Relaxed structures: P-421m BaS3(100) on F-43m InP(111)B

2 cells of BaS3(100) on 4 of InP(111)B, with [01-1] along [10-1]; the film is strained by +5.0% and +0.0% in the plane and −2.8% along its normal. The learned potential PET-MAD placed the film on the substrate, for up to three pairs of terminations. DFT then relaxed up to 6 Å on each side of the interface, with the rest of the substrate held and the rest of the film rigid, and the same atoms of each slab alone.

The interface (12 Ba, 28 In, 28 P and 36 S atoms), relaxed in r2SCAN+rVV10:
104
Lattice="8.3241 0 0 -4.162 7.2089 0 0 0 56" pbc="T T F"
In 4.173 2.575 6.715
In -2.222 5.916 6.714
In 2.248 5.921 6.713
P 0.015 0.289 6.831
P -1.818 3.456 6.83
P 1.844 3.461 6.827
P 0.013 7.205 6.899
In 0.009 0.018 9.418
In -2.058 3.595 9.418
In 2.071 3.595 9.416
In 0.01 7.208 9.509
P 2.083 1.206 10.307
P 6.259 1.204 10.307
P 0.007 4.796 10.307
P 4.169 4.805 10.288
In 2.081 1.202 12.847
In 6.243 1.202 12.847
In 0 4.806 12.847
In 4.162 4.806 12.847
P 0 2.403 13.697
P 4.162 2.403 13.697
P -2.081 6.007 13.697
P 2.081 6.007 13.697
In 0 2.403 16.245
In 4.162 2.403 16.245
In -2.081 6.007 16.245
In 2.081 6.007 16.245
P 0 0 17.095
P 4.162 0 17.095
P -2.081 3.604 17.095
P 2.081 3.604 17.095
In 0 0 19.643
In 4.162 0 19.643
In -2.081 3.604 19.643
In 2.081 3.604 19.643
P 2.081 1.202 20.493
P 6.243 1.202 20.493
P 0 4.806 20.493
P 4.162 4.806 20.493
In 2.081 1.202 23.042
In 6.243 1.202 23.042
In 0 4.806 23.042
In 4.162 4.806 23.042
P 4.161 2.399 23.873
P -2.082 6.004 23.865
P 2.076 6.008 23.864
P 0.006 2.407 23.985
In 4.103 2.285 26.413
In 1.923 6.047 26.399
In -1.969 6.082 26.395
In 0.011 2.441 26.589
P 6.154 3.636 27.234
P 4.135 7.149 27.183
P 2.154 3.671 27.352
P 4.147 0.011 27.522
S 5.852 3.605 29.331
S 4.005 6.828 29.27
In 3.122 4.252 29.658
Ba -1.366 6.405 30.434
S 3.656 2.187 31.036
S 1.601 5.773 31.024
Ba -0.737 1.833 31.541
S 0.381 4.799 32.429
S 2.318 1.426 32.468
S 3.704 6.401 33.301
S 5.572 2.843 33.527
S -3.04 6.14 34.635
S -1.098 2.514 34.744
Ba 2.556 3.677 34.688
Ba 0.323 7.174 34.693
S 1.595 0.576 35.836
S -0.486 4.18 35.836
S 4.603 2.533 36.832
S 2.522 6.138 36.832
Ba -0.65 1.837 38.005
S 2.93 2.897 38.01
Ba -2.731 5.441 38.005
S 0.849 6.502 38.01
S 2.318 1.277 39.175
S 0.237 4.882 39.175
S 5.552 2.924 40.173
S 3.47 6.529 40.173
Ba 4.564 0.019 41.345
S -1.097 2.559 41.348
Ba 2.483 3.623 41.345
S -3.178 6.163 41.348
S 1.595 0.576 42.512
S -0.486 4.18 42.512
S 4.603 2.533 43.509
S 2.522 6.138 43.509
S 2.9 2.86 44.637
S 0.819 6.464 44.637
Ba -0.69 1.823 44.723
Ba -2.771 5.427 44.723
S 2.331 1.238 45.813
S 0.25 4.842 45.813
S 5.649 2.978 47.028
S 3.568 6.583 47.028
Ba 2.399 3.585 47.833
Ba 0.318 7.189 47.833
S -0.919 2.71 48.193
S -3.001 6.314 48.193
S 1.78 0.747 49.27
S -0.301 4.351 49.27

The strained slab of P-421m BaS3(100) alone (12 Ba and 36 S atoms), relaxed in r2SCAN+rVV10:
48
Lattice="8.3241 0 0 -4.162 7.2089 0 0 0 33.6" pbc="T T F"
S 4.829 2.619 7.2
S 2.747 6.224 7.2
S 3.107 2.932 8.291
S 1.026 6.536 8.291
Ba -0.724 1.745 8.623
Ba -2.805 5.35 8.623
S 2.459 1.269 9.451
S 0.378 4.873 9.451
S 5.541 2.859 10.647
S 3.46 6.463 10.647
Ba 2.451 3.54 11.722
Ba 0.37 7.144 11.722
S -1.099 2.539 11.829
S -3.18 6.144 11.829
S 1.554 0.57 12.961
S -0.527 4.174 12.961
S 4.562 2.527 13.958
S 2.481 6.132 13.958
Ba -0.691 1.83 15.13
S 2.889 2.891 15.135
Ba -2.772 5.435 15.13
S 0.808 6.495 15.135
S 2.277 1.271 16.301
S 0.196 4.876 16.301
S 5.511 2.918 17.299
S 3.43 6.522 17.299
Ba 4.523 0.013 18.471
S -1.137 2.553 18.473
Ba 2.442 3.617 18.471
S -3.219 6.157 18.473
S 1.554 0.57 19.638
S -0.527 4.174 19.638
S 4.562 2.527 20.634
S 2.481 6.132 20.634
Ba -0.731 1.817 21.848
S 2.859 2.854 21.762
Ba -2.812 5.421 21.848
S 0.778 6.458 21.762
S 2.29 1.232 22.938
S 0.209 4.836 22.938
S 5.608 2.972 24.153
S 3.527 6.576 24.153
Ba 2.359 3.579 24.958
Ba 0.278 7.183 24.958
S -0.96 2.703 25.318
S -3.041 6.308 25.318
S 1.739 0.741 26.396
S -0.342 4.345 26.396

The interface (12 Ba, 28 In, 28 P and 36 S atoms), relaxed in r2SCAN+rVV10:
104
Lattice="8.3241 0 0 -4.162 7.2089 0 0 0 57.6" pbc="T T F"
P -2.079 6.01 6.923
In -2.077 3.839 8.492
In -3.952 7.098 8.498
In -0.203 7.091 8.499
P 6.247 1.202 9.081
In 2.088 3.614 9.383
P 2.087 1.191 9.672
P -0.014 4.817 9.672
P 4.189 4.822 9.673
In 6.242 1.203 11.861
In 2.081 1.203 12.198
In 0.002 4.806 12.197
In 4.161 4.806 12.199
P 0 2.403 12.958
P 4.162 2.403 12.958
P -2.081 6.007 12.958
P 2.081 6.007 12.958
In 0 2.403 15.507
In 4.162 2.403 15.507
In -2.081 6.007 15.507
In 2.081 6.007 15.507
P 0 0 16.356
P 4.162 0 16.356
P -2.081 3.604 16.356
P 2.081 3.604 16.356
In 0 0 18.905
In 4.162 0 18.905
In -2.081 3.604 18.905
In 2.081 3.604 18.905
P 2.081 1.202 19.754
P 6.243 1.202 19.754
P 0 4.806 19.754
P 4.162 4.806 19.754
In 2.081 1.202 22.303
In 6.243 1.202 22.303
In 0 4.806 22.303
In 4.162 4.806 22.303
P 0 2.403 23.153
P 4.162 2.403 23.153
P -2.081 6.007 23.153
P 2.081 6.007 23.153
In -0.041 2.405 25.714
In 4.186 2.444 25.694
In -2.127 6.003 25.711
In 2.109 5.981 25.684
P 4.17 0 26.394
P 2.071 3.579 26.547
P 8.298 0.009 26.599
P -2.084 3.631 26.641
In 4.323 0.081 28.882
In 2.165 3.664 29.095
In 6.168 3.652 29.235
In 3.983 7.186 29.173
P 2.093 1.117 29.722
S 0.061 4.92 29.848
P 6.163 1.258 30.165
P 4.095 4.864 30.204
S 2.643 0.562 31.702
Ba 1.688 6.337 32.749
S -0.824 3.772 32.828
S 0.818 0.709 32.887
Ba 4.394 3.073 32.901
S 4.673 6.133 33.859
S 6.977 2.182 34.065
S 3.857 0.373 34.846
S 1.852 3.884 34.774
S 3.505 3.6 36.038
Ba -1.28 4.637 35.986
Ba 0.818 1.063 36.137
S 1.353 7.204 36.066
S 6.114 1.596 37.254
S 4.033 5.201 37.254
S 0.798 3.554 38.251
S -1.282 7.158 38.251
S 1.206 0.313 39.428
Ba 3.869 2.857 39.423
S -0.875 3.918 39.428
Ba 1.788 6.462 39.423
S 6.837 2.298 40.593
S 4.756 5.902 40.593
S 3.828 0.34 41.592
S 1.747 3.945 41.592
Ba 0.759 1.039 42.763
S 3.423 3.579 42.766
Ba -1.322 4.644 42.763
S 1.342 7.184 42.766
S 6.114 1.596 43.931
S 4.033 5.201 43.931
S 0.798 3.554 44.927
S -1.282 7.158 44.927
S 1.177 0.276 46.055
Ba 3.829 2.843 46.141
S -0.904 3.88 46.055
Ba 1.748 6.448 46.141
S 6.85 2.258 47.231
S 4.769 5.863 47.231
S 3.925 0.394 48.446
S 1.844 3.999 48.446
Ba 0.676 1.001 49.251
Ba -1.405 4.605 49.251
S 5.681 0.126 49.611
S 3.6 3.73 49.611
S 6.3 1.767 50.689
S 4.219 5.372 50.689
